Relaxed structures: Pm-3m CuAu3(111) on P-3m1 CaMg2N2(0001)

3 cells of CuAu3(111) on 7 of CaMg2N2(0001), with [11-2] along [5-4-10]; the film is strained by −4.8% and −4.8% in the plane and +5.7% along its normal. The learned potential PET-MAD placed the film on the substrate, for up to three pairs of terminations. DFT then relaxed up to 6 Å on each side of the interface, with the rest of the substrate held and the rest of the film rigid, and the same atoms of each slab alone.

The interface (45 Au, 21 Ca, 15 Cu, 42 Mg and 42 N atoms), relaxed in r2SCAN+rVV10:
165
Lattice="-1.7616 9.1534 0 -7.0463 -6.1023 0 0 0 43.2" pbc="T T F"
Mg -7.046 -2.032 7.09
Mg -3.523 -2.032 7.09
Mg -5.285 1.019 7.09
Mg -1.761 1.019 7.09
Mg -7.046 4.07 7.09
Mg -3.523 4.07 7.09
Mg -1.761 7.121 7.09
N -7.046 -4.067 7.681
N -5.284 -1.016 7.681
N -1.761 -1.016 7.681
N -7.046 2.035 7.681
N -3.522 2.035 7.681
N -5.284 5.086 7.681
N -1.761 5.086 7.681
Ca -5.278 -3.047 9.283
Ca -7.04 0.004 9.283
Ca -3.516 0.004 9.283
Ca -8.801 3.055 9.283
Ca -5.278 3.055 9.283
Ca -1.755 3.055 9.283
Ca -3.516 6.106 9.283
N -7.045 -2.035 10.909
N -3.522 -2.034 10.909
N -5.284 1.017 10.909
N -1.761 1.017 10.909
N -7.045 4.068 10.909
N -3.522 4.068 10.909
N -1.761 7.119 10.909
Mg -7.046 -4.068 11.454
Mg -5.284 -1.017 11.454
Mg -1.761 -1.017 11.454
Mg -7.046 2.034 11.454
Mg -3.522 2.034 11.454
Mg -5.284 5.085 11.454
Mg -1.761 5.085 11.454
Mg -7.046 -2.034 13.143
Mg -3.523 -2.034 13.143
Mg -5.285 1.017 13.143
Mg -1.762 1.017 13.143
Mg -7.046 4.068 13.143
Mg -3.523 4.068 13.143
Mg -1.762 7.119 13.143
N -7.046 -4.068 13.701
N -5.285 -1.017 13.701
N -1.762 -1.017 13.701
N -7.046 2.034 13.701
N -3.523 2.034 13.701
N -5.285 5.085 13.701
N -1.762 5.085 13.701
Ca -5.285 -3.051 15.318
Ca -7.046 0 15.318
Ca -3.523 0 15.318
Ca 0 0 15.318
Ca -5.285 3.051 15.318
Ca -1.762 3.051 15.318
Ca -3.523 6.102 15.318
N -7.046 -2.034 16.935
N -3.523 -2.034 16.935
N -5.285 1.017 16.935
N -1.762 1.017 16.935
N -7.046 4.068 16.935
N -3.523 4.068 16.935
N -1.762 7.119 16.935
Mg -7.046 -4.068 17.493
Mg -5.285 -1.017 17.493
Mg -1.762 -1.017 17.493
Mg -7.046 2.034 17.493
Mg -3.523 2.034 17.493
Mg -5.285 5.085 17.493
Mg -1.762 5.085 17.493
Mg -7.047 -2.034 19.201
Mg -3.521 -2.033 19.203
Mg -5.284 1.017 19.203
Mg -1.762 1.017 19.203
Mg -7.046 4.068 19.198
Mg -3.524 4.069 19.2
Mg -1.761 7.119 19.2
N -7.045 -4.069 19.741
N -5.284 -1.018 19.742
N -1.76 -1.016 19.742
N -7.046 2.035 19.74
N -3.523 2.034 19.742
N -5.287 5.086 19.739
N -1.762 5.085 19.734
Ca -5.289 -3.049 21.375
Ca -7.051 -0.003 21.381
Ca -3.523 0.001 21.392
Ca -8.804 3.042 21.377
Ca -5.279 3.055 21.38
Ca -1.765 3.059 21.378
Ca -3.515 6.099 21.38
N -7.056 -2.037 22.867
N -3.528 -2.029 22.886
N -5.277 1.019 22.887
N -1.762 1.01 22.892
N -7.044 4.068 22.916
N -3.518 4.078 22.863
N -1.753 7.11 22.868
Mg -7.042 -4.072 23.594
Mg -5.301 -1.023 23.617
Mg -1.746 -1.026 23.618
Mg -7.042 2.036 23.608
Mg -3.524 2.054 23.622
Mg -5.29 5.089 23.601
Mg -1.764 5.083 23.624
Au -4.394 -2.459 25.982
Au -0.904 0.591 25.953
Au -5.282 2.099 25.976
Au -7.043 -2.944 26.114
Cu -7.052 4.145 26.068
Au -6.165 -0.433 26.209
Au -7.954 1.611 26.183
Au -2.652 2.629 26.225
Au -4.386 4.637 26.152
Au -3.514 7.195 26.23
Cu -3.522 0.076 26.356
Cu -1.758 5.164 26.5
Au -6.696 -4.534 28.569
Cu -5.82 -1.972 28.65
Au -2.275 1.061 28.64
Au -6.683 2.615 28.592
Au -5.839 5.159 28.588
Au -3.201 -1.471 28.655
Au -7.572 0.079 28.689
Au -4.931 0.596 28.657
Cu -4.06 3.113 28.684
Au -1.396 3.605 28.682
Au -3.199 5.648 28.706
Cu -2.297 8.2 28.695
Au -5.484 -3.506 31.08
Au -7.246 -1.472 31.08
Au -4.603 -0.964 31.08
Au -1.961 -0.455 31.08
Cu -6.365 1.07 31.08
Au -3.722 1.579 31.08
Cu -1.08 2.087 31.08
Au -8.126 3.104 31.08
Au -5.484 3.613 31.08
Au -2.842 4.122 31.08
Cu -4.603 6.156 31.08
Au -1.961 6.664 31.08
Au -6.959 -3 33.53
Au -4.306 -2.491 33.532
Au -6.074 -0.449 33.53
Cu -3.431 0.056 33.546
Au -0.789 0.568 33.53
Au -7.829 1.577 33.532
Au -5.197 2.085 33.53
Au -2.544 2.594 33.532
Cu -6.954 4.124 33.546
Au -4.312 4.636 33.53
Cu -1.669 5.141 33.546
Au -3.436 7.17 33.53
Cu -5.779 -1.98 35.825
Cu -4.017 3.105 35.825
Cu -2.256 8.19 35.825
Au -6.653 -4.527 36.091
Au -3.139 -1.468 36.094
Au -7.545 0.045 36.094
Au -4.891 0.559 36.091
Au -2.26 1.062 36.094
Au -6.663 2.6 36.094
Au -1.378 3.617 36.094
Au -5.784 5.131 36.094
Au -3.13 5.644 36.091

The strained slab of Pm-3m CuAu3(111) alone (45 Au and 15 Cu atoms), relaxed in r2SCAN+rVV10:
60
Lattice="-1.7616 9.1534 0 -7.0463 -6.1023 0 0 0 23.04" pbc="T T F"
Au -7.063 -2.957 6.568
Au -4.438 -2.448 6.609
Au -6.186 -0.426 6.572
Au -0.901 0.592 6.573
Au -7.961 1.62 6.608
Au -5.301 2.128 6.569
Au -2.676 2.637 6.607
Au -4.424 4.66 6.575
Au -3.54 7.213 6.571
Cu -3.545 0.09 6.812
Cu -7.068 4.158 6.812
Cu -1.783 5.175 6.812
Au -6.741 -4.489 9.105
Cu -5.858 -1.946 9.113
Au -3.212 -1.443 9.099
Au -7.614 0.089 9.097
Au -4.979 0.597 9.105
Au -2.329 1.106 9.097
Au -6.735 2.625 9.098
Cu -4.097 3.139 9.112
Au -1.45 3.642 9.098
Au -5.853 5.174 9.097
Au -3.217 5.682 9.106
Cu -2.335 8.224 9.11
Au -5.547 -3.468 11.524
Au -7.308 -1.434 11.524
Au -4.666 -0.926 11.524
Au -2.023 -0.417 11.524
Cu -6.427 1.108 11.524
Au -3.785 1.617 11.524
Cu -1.143 2.125 11.524
Au -8.189 3.142 11.524
Au -5.547 3.651 11.524
Au -2.904 4.159 11.524
Cu -4.666 6.194 11.524
Au -2.023 6.702 11.524
Au -7.021 -2.962 13.974
Au -4.369 -2.454 13.976
Au -6.136 -0.412 13.974
Cu -3.494 0.094 13.99
Au -0.851 0.606 13.974
Au -7.892 1.615 13.976
Au -5.26 2.123 13.974
Au -2.607 2.632 13.976
Cu -7.017 4.162 13.99
Au -4.375 4.674 13.974
Cu -1.732 5.179 13.99
Au -3.498 7.208 13.974
Cu -5.841 -1.942 16.269
Cu -4.08 3.143 16.269
Cu -2.318 8.228 16.269
Au -6.715 -4.489 16.535
Au -3.202 -1.431 16.537
Au -7.608 0.083 16.538
Au -4.954 0.597 16.535
Au -2.323 1.1 16.538
Au -6.725 2.638 16.537
Au -1.44 3.655 16.537
Au -5.846 5.168 16.538
Au -3.192 5.682 16.535
